Relaxed structures: P-3m1 SnS2(0001) on Pmc21 AlGaN2(110) [wurtzite (10-10)]

8 cells of SnS2(0001) on 3 of AlGaN2(110), with [1-100] along [1-10]; the film is strained by +4.1% and −1.1% in the plane and −1.2% along its normal. The learned potential PET-MAD placed the film on the substrate, for up to three pairs of terminations. DFT then relaxed up to 6 Å on each side of the interface, with the rest of the substrate held and the rest of the film rigid, and the same atoms of each slab alone.

The interface (42 Al, 42 Ga, 84 N, 64 S and 32 Sn atoms), relaxed in r2SCAN+rVV10:
264
Lattice="0 6.2776 0 -15.2632 0 0 0 0 53.76" pbc="T T F"
N -14.599 0.733 6.933
N -9.511 0.733 6.933
N -4.424 0.733 6.933
N -14.666 3.94 6.931
N -9.578 3.94 6.931
N -4.49 3.94 6.931
Al -12.853 0.768 7.155
Al -7.765 0.768 7.155
Al -2.677 0.768 7.155
Ga -12.872 3.917 7.155
Ga -7.784 3.917 7.155
Ga -2.696 3.917 7.155
Ga -15.234 2.321 7.707
Ga -10.147 2.321 7.707
Ga -5.059 2.321 7.707
Al -15.242 5.492 7.714
N -12.045 5.51 7.746
Al -10.155 5.492 7.714
N -6.957 5.51 7.746
Al -5.067 5.492 7.714
N -1.869 5.51 7.746
N -12.101 2.312 7.807
N -7.013 2.312 7.807
N -1.926 2.312 7.807
N -14.608 2.307 9.628
Al -12.729 2.336 9.648
N -9.52 2.307 9.628
Al -7.641 2.336 9.648
N -4.433 2.307 9.628
Al -2.553 2.336 9.648
N -14.685 5.511 9.587
Ga -12.74 5.49 9.647
N -9.598 5.511 9.587
Ga -7.652 5.49 9.647
N -4.51 5.511 9.587
Ga -2.564 5.49 9.647
Al -15.25 0.778 10.498
N -12.06 0.804 10.489
Al -10.162 0.778 10.498
N -6.972 0.804 10.489
Al -5.074 0.778 10.498
N -1.885 0.804 10.489
Ga -15.247 3.901 10.501
N -12.126 3.882 10.524
Ga -10.159 3.901 10.501
N -7.039 3.882 10.524
Ga -5.071 3.901 10.501
N -1.951 3.882 10.524
N -14.683 0.807 12.304
Ga -12.722 0.782 12.318
N -9.595 0.807 12.304
Ga -7.634 0.782 12.318
N -4.507 0.807 12.304
Ga -2.546 0.782 12.318
N -14.608 3.876 12.344
Al -12.72 3.909 12.325
N -9.52 3.876 12.344
Al -7.632 3.909 12.325
N -4.433 3.876 12.344
Al -2.544 3.909 12.325
Al -10.176 2.348 13.227
Al -5.088 2.348 13.227
Al 0 2.348 13.227
N -12.064 2.38 13.209
N -6.976 2.38 13.209
N -1.889 2.38 13.209
N -12.139 5.449 13.249
N -7.051 5.449 13.249
N -1.963 5.449 13.249
Ga -10.178 5.475 13.234
Ga -5.09 5.475 13.234
Ga -0.002 5.475 13.234
N -14.683 2.379 15.024
Ga -12.722 2.354 15.038
N -9.595 2.379 15.024
Ga -7.634 2.354 15.038
N -4.507 2.379 15.024
Ga -2.546 2.354 15.038
Al -12.72 5.481 15.045
Al -7.632 5.481 15.045
Al -2.544 5.481 15.045
N -14.608 5.448 15.064
N -9.52 5.448 15.064
N -4.433 5.448 15.064
Al -10.176 3.92 15.947
Al -5.088 3.92 15.947
Al 0 3.92 15.947
N -12.064 3.952 15.928
N -6.976 3.952 15.928
N -1.889 3.952 15.928
N -12.139 0.744 15.969
N -7.051 0.744 15.969
N -1.963 0.744 15.969
Ga -10.178 0.769 15.954
Ga -5.09 0.769 15.954
Ga -0.002 0.769 15.954
N -14.683 3.951 17.743
N -9.595 3.951 17.743
N -4.507 3.951 17.743
N -14.608 0.743 17.784
N -9.52 0.743 17.784
N -4.433 0.743 17.784
Al -12.72 0.775 17.765
Al -7.632 0.775 17.765
Al -2.544 0.775 17.765
Ga -12.722 3.926 17.758
Ga -7.634 3.926 17.758
Ga -2.546 3.926 17.758
N -12.064 5.524 18.648
N -6.976 5.524 18.648
N -1.889 5.524 18.648
N -12.139 2.316 18.688
Ga -10.178 2.341 18.674
N -7.051 2.316 18.688
Ga -5.09 2.341 18.674
N -1.963 2.316 18.688
Ga -0.002 2.341 18.674
Al -10.176 5.492 18.667
Al -5.088 5.492 18.667
Al 0 5.492 18.667
N -14.617 2.323 20.503
Al -12.723 2.343 20.465
N -9.515 2.322 20.502
Al -7.621 2.342 20.484
N -4.433 2.323 20.515
Al -2.548 2.353 20.491
N -14.695 5.527 20.475
Ga -12.722 5.502 20.473
N -9.591 5.523 20.468
Ga -7.624 5.499 20.478
N -4.488 5.522 20.489
Ga -2.531 5.506 20.506
N -12.07 0.823 21.316
N -6.971 0.813 21.338
N -12.149 3.882 21.344
Al -10.19 0.797 21.356
Al -5.094 0.792 21.392
Al -0.004 0.801 21.382
N -1.891 0.852 21.41
Ga -10.203 3.909 21.355
N -7.048 3.888 21.371
Ga -5.104 3.915 21.401
N -1.961 3.872 21.437
Ga -0.01 3.912 21.38
N -14.662 0.83 23.188
Ga -12.69 0.804 23.194
N -9.585 0.818 23.19
Ga -7.631 0.764 23.215
N -4.466 0.856 23.24
N -14.599 3.901 23.228
Al -12.702 3.904 23.174
N -9.52 3.901 23.229
Al -7.635 3.92 23.203
Ga -2.531 0.778 23.273
N -4.394 3.864 23.292
Al -2.522 3.972 23.256
Ga -10.33 5.488 23.841
N -7.042 2.373 23.947
N -6.976 5.446 23.946
N -12.15 5.453 23.906
N -12.045 2.39 23.962
Al -10.247 2.368 24.002
Al -5.256 2.371 23.979
Ga -5.145 5.489 24.038
N -1.932 5.484 24.049
Ga -0.072 5.5 23.988
Al -15.094 2.365 24.092
N -1.749 2.435 24.256
S -2.178 2.687 25.946
S -13.756 2.509 26.218
S -15.172 5.632 26.342
S -4.404 5.62 26.316
S -9.832 2.555 26.413
S -5.881 2.638 26.382
S -8.114 5.818 26.474
S -11.571 5.83 26.584
Sn -2.176 0.371 27.487
Sn -6.065 0.477 27.838
Sn -0.226 3.466 27.758
Sn -7.977 3.68 27.845
Sn -11.687 3.663 27.884
Sn -13.577 0.445 27.951
Sn -4.272 3.567 28.06
Sn -9.808 0.433 28.156
S -2.169 4.415 29.083
S -4.111 1.361 29.23
S -0.285 1.391 29.206
S -7.855 1.59 29.343
S -13.651 4.543 29.273
S -11.782 1.581 29.384
S -6.123 4.669 29.355
S -9.828 4.505 29.451
S -13.685 2.456 32.305
S -9.869 2.456 32.305
S -6.053 2.456 32.305
S -2.237 2.456 32.305
S -11.777 5.595 32.305
S -7.961 5.595 32.305
S -4.145 5.595 32.305
S -0.33 5.595 32.305
Sn -13.685 0.366 33.749
Sn -9.869 0.366 33.749
Sn -6.053 0.366 33.749
Sn -2.238 0.366 33.749
Sn -11.777 3.505 33.749
Sn -7.961 3.505 33.749
Sn -4.146 3.505 33.749
Sn -0.33 3.505 33.749
S -11.777 1.416 35.195
S -7.962 1.416 35.195
S -4.146 1.416 35.195
S -0.33 1.416 35.195
S -13.685 4.554 35.195
S -9.87 4.554 35.195
S -6.054 4.554 35.195
S -2.238 4.554 35.195
S -13.685 2.456 38.162
S -9.869 2.456 38.162
S -6.053 2.456 38.162
S -2.237 2.456 38.162
S -11.777 5.595 38.162
S -7.961 5.595 38.162
S -4.145 5.595 38.162
S -0.33 5.595 38.162
Sn -13.685 0.366 39.606
Sn -9.869 0.366 39.606
Sn -6.053 0.366 39.606
Sn -2.238 0.366 39.606
Sn -11.777 3.505 39.606
Sn -7.961 3.505 39.606
Sn -4.146 3.505 39.606
Sn -0.33 3.505 39.606
S -11.777 1.416 41.052
S -7.962 1.416 41.052
S -4.146 1.416 41.052
S -0.33 1.416 41.052
S -13.685 4.554 41.052
S -9.87 4.554 41.052
S -6.054 4.554 41.052
S -2.238 4.554 41.052
S -13.687 2.431 44.02
S -9.871 2.431 44.02
S -6.055 2.431 44.02
S -2.239 2.431 44.02
S -11.779 5.57 44.02
S -7.963 5.57 44.02
S -4.147 5.57 44.02
S -0.331 5.57 44.02
Sn -13.685 0.34 45.465
Sn -9.869 0.34 45.465
Sn -6.053 0.34 45.465
Sn -2.237 0.34 45.465
Sn -11.777 3.479 45.465
Sn -7.961 3.479 45.465
Sn -4.145 3.479 45.465
Sn -0.329 3.479 45.465
S -11.778 1.388 46.909
S -7.962 1.388 46.909
S -4.146 1.388 46.909
S -0.33 1.388 46.909
S -13.686 4.527 46.909
S -9.87 4.527 46.909
S -6.054 4.527 46.909
S -2.238 4.527 46.909

The strained slab of P-3m1 SnS2(0001) alone (64 S and 32 Sn atoms), relaxed in r2SCAN+rVV10:
96
Lattice="0 6.2776 0 -15.2632 0 0 0 0 33.6" pbc="T T F"
S -13.725 2.645 6.568
S -9.907 2.646 6.567
S -6.093 2.645 6.567
S -2.277 2.643 6.568
S -11.815 5.784 6.567
S -7.999 5.785 6.568
S -4.184 5.784 6.568
S -0.371 5.783 6.568
Sn -13.722 0.555 8.011
Sn -9.906 0.556 8.011
Sn -6.09 0.556 8.011
Sn -2.276 0.553 8.012
Sn -11.814 3.694 8.011
Sn -7.999 3.694 8.01
Sn -4.184 3.694 8.011
Sn -0.368 3.693 8.011
S -11.814 1.602 9.456
S -7.998 1.602 9.457
S -4.184 1.601 9.455
S -0.367 1.6 9.456
S -13.723 4.74 9.457
S -9.907 4.741 9.457
S -6.092 4.741 9.455
S -2.276 4.739 9.458
S -13.723 2.617 12.429
S -9.907 2.617 12.429
S -6.092 2.617 12.429
S -2.276 2.617 12.429
S -11.815 5.756 12.429
S -8 5.756 12.429
S -4.184 5.756 12.429
S -0.368 5.756 12.429
Sn -13.724 0.527 13.873
Sn -9.908 0.527 13.873
Sn -6.092 0.527 13.873
Sn -2.276 0.527 13.873
Sn -11.816 3.666 13.873
Sn -8 3.666 13.873
Sn -4.184 3.666 13.873
Sn -0.368 3.666 13.873
S -11.816 1.577 15.319
S -8 1.577 15.319
S -4.184 1.577 15.319
S -0.368 1.577 15.319
S -13.724 4.716 15.319
S -9.908 4.716 15.319
S -6.092 4.716 15.319
S -2.276 4.716 15.319
S -13.723 2.617 18.286
S -9.907 2.617 18.286
S -6.092 2.617 18.286
S -2.276 2.617 18.286
S -11.815 5.756 18.286
S -8 5.756 18.286
S -4.184 5.756 18.286
S -0.368 5.756 18.286
Sn -13.724 0.527 19.73
Sn -9.908 0.527 19.73
Sn -6.092 0.527 19.73
Sn -2.276 0.527 19.73
Sn -11.816 3.666 19.73
Sn -8 3.666 19.73
Sn -4.184 3.666 19.73
Sn -0.368 3.666 19.73
S -11.816 1.577 21.175
S -8 1.577 21.175
S -4.184 1.577 21.175
S -0.368 1.577 21.175
S -13.724 4.716 21.175
S -9.908 4.716 21.175
S -6.092 4.716 21.175
S -2.276 4.716 21.175
S -13.725 2.592 24.144
S -9.909 2.592 24.144
S -6.093 2.592 24.144
S -2.278 2.592 24.144
S -11.817 5.731 24.144
S -8.001 5.731 24.144
S -4.186 5.731 24.144
S -0.37 5.731 24.144
Sn -13.723 0.501 25.588
Sn -9.907 0.501 25.588
Sn -6.091 0.501 25.588
Sn -2.276 0.501 25.588
Sn -11.815 3.64 25.588
Sn -7.999 3.64 25.588
Sn -4.184 3.64 25.588
Sn -0.368 3.64 25.588
S -11.816 1.549 27.033
S -8 1.549 27.033
S -4.184 1.549 27.033
S -0.369 1.549 27.033
S -13.724 4.688 27.033
S -9.908 4.688 27.033
S -6.092 4.688 27.033
S -2.277 4.688 27.033
